Relaxed surfaces of MgNi7Ge4O16 (R-3m)

Miller indices refer to the conventional cell with roughly a = 5.8 Å, c = 28.5 Å. A slab's termination, or an adsorbate's site, needn't be the most stable one. Unless it was free, the lattice is the bulk crystal's, which may come from another functional.

A (10-14) slab (24 Ge, 6 Mg, 42 Ni and 96 O atoms, net moment 12 μB), relaxed in r2SCAN:
168
Lattice="5.8132 0 0 0 23.2678 0 0 0 26.6691" pbc="T T F"
O 2.907 6.099 7.239
O 0 6.216 7.191
O 2.907 8.676 7.22
O 2.907 11.703 7.223
O 2.907 14.272 7.237
Ni 1.435 7.379 7.289
Ni 4.378 7.379 7.289
O 0 8.541 7.299
O 0 11.841 7.305
Ni 1.435 13 7.303
Ni 4.379 13 7.303
O 0 14.186 7.266
Ge 2.907 4.497 8.112
Ge 2.907 15.839 8.143
Ge 2.907 21.785 8.133
Ge 2.907 10.189 8.178
O 1.439 1.444 9.193
O 4.374 1.444 9.193
O 1.429 4.356 9.156
O 4.384 4.356 9.156
Mg 0 5.827 9.187
O 1.46 10.19 9.23
O 4.354 10.19 9.23
Ni 0 14.525 9.208
O 1.414 15.992 9.16
O 4.4 15.992 9.16
O 1.447 18.928 9.191
O 4.366 18.928 9.191
O 1.416 21.819 9.216
O 4.397 21.819 9.216
Ni 0 0.052 9.3
Ni 0 2.834 9.258
O 1.447 7.294 9.305
O 4.366 7.294 9.305
Ni 0 8.758 9.253
Ni 0 11.619 9.26
O 1.452 13.077 9.324
O 4.361 13.077 9.324
Mg 0 17.53 9.264
Ni 0 20.315 9.313
Ge 2.907 1.458 10.191
Ge 2.907 18.928 10.188
Ge 2.907 7.306 10.296
Ge 2.907 13.087 10.333
O 2.907 2.921 11.244
Ni 1.452 4.359 11.24
Ni 4.361 4.359 11.24
O 0 0 11.298
O 2.907 0.013 11.264
O 0 2.913 11.266
O 0 5.807 11.261
O 2.907 5.806 11.261
O 0 8.739 11.312
O 2.907 8.754 11.311
Ni 1.45 10.192 11.3
Ni 4.363 10.192 11.3
O 0 11.637 11.322
O 2.907 11.628 11.338
O 0 14.562 11.297
O 2.907 14.571 11.309
Ni 1.457 16.015 11.27
Ni 4.356 16.015 11.27
O 0 17.452 11.287
O 2.907 17.459 11.251
O 0 20.359 11.312
O 2.907 20.363 11.265
Ni 1.461 21.819 11.264
Ni 4.352 21.819 11.264
Ge 0 1.459 12.313
Ge 0 7.251 12.306
Ge 0 13.109 12.333
Ge 0 18.889 12.334
Ni 2.907 0.007 13.334
O 1.454 1.459 13.338
O 4.359 1.459 13.338
Ni 2.907 2.901 13.299
O 1.455 4.351 13.306
O 4.359 4.351 13.306
Ni 2.907 5.806 13.302
O 1.459 7.264 13.315
O 4.354 7.264 13.315
Mg 2.907 8.729 13.336
O 1.454 16.001 13.331
O 4.36 16.001 13.331
Ni 2.907 17.452 13.334
O 1.459 18.903 13.341
O 4.354 18.903 13.341
Mg 2.907 20.364 13.334
O 1.459 21.824 13.325
O 4.354 21.824 13.325
O 1.46 10.196 13.357
O 4.353 10.196 13.357
Ni 2.907 11.653 13.369
O 1.455 13.11 13.365
O 4.358 13.11 13.365
Ni 2.907 14.561 13.369
Ge 0 4.351 14.34
Ge 0 21.837 14.333
Ge 0 10.208 14.366
Ge 0 16.001 14.357
O 2.907 5.832 15.333
O 0 0.006 15.381
O 2.907 -0.001 15.417
Ni 1.457 1.443 15.399
Ni 4.356 1.443 15.399
O 0 2.896 15.373
O 2.907 2.888 15.36
O 0 5.821 15.354
Ni 1.449 7.265 15.372
Ni 4.364 7.265 15.372
O 0 8.72 15.359
O 2.907 8.704 15.362
O 0 11.653 15.411
O 2.907 11.654 15.411
Ni 1.453 13.101 15.431
Ni 4.361 13.101 15.431
O 0 14.548 15.405
O 2.907 14.539 15.426
O 2.907 17.446 15.403
O 0 17.461 15.374
Ni 1.461 18.908 15.401
Ni 4.352 18.908 15.401
O 0 20.368 15.354
O 2.907 20.364 15.402
Ge 2.907 4.372 16.335
Ge 2.907 10.153 16.375
Ge 2.907 16.002 16.479
Ge 2.907 21.798 16.48
O 1.452 4.379 17.344
O 4.361 4.379 17.344
Ni 0 5.831 17.43
O 1.457 7.265 17.441
O 4.357 7.265 17.441
Ni 0 8.701 17.417
O 1.447 10.165 17.366
O 4.366 10.165 17.366
Ni 0 14.627 17.412
Ni 0 17.407 17.373
O 1.417 18.907 17.449
O 4.396 18.907 17.449
Ni 0 20.409 17.354
Mg 0 23.194 17.404
O 1.414 1.464 17.51
O 4.399 1.464 17.51
Ni 0 2.929 17.462
Mg 0 11.633 17.483
O 1.429 13.104 17.515
O 4.384 13.104 17.515
O 1.44 16.016 17.477
O 4.373 16.016 17.477
O 1.447 21.797 17.477
O 4.366 21.797 17.477
Ge 2.907 1.62 18.527
Ge 2.907 7.271 18.49
Ge 2.907 18.93 18.533
Ge 2.907 12.961 18.559
O 2.907 3.187 19.432
O 0 3.276 19.398
Ni 1.436 4.462 19.362
Ni 4.377 4.462 19.362
O 0 5.626 19.377
O 2.907 5.76 19.446
O 2.907 8.784 19.447
O 0 8.918 19.372
Ni 1.435 10.08 19.382
Ni 4.378 10.08 19.382
O 2.907 11.359 19.431
O 0 11.243 19.48
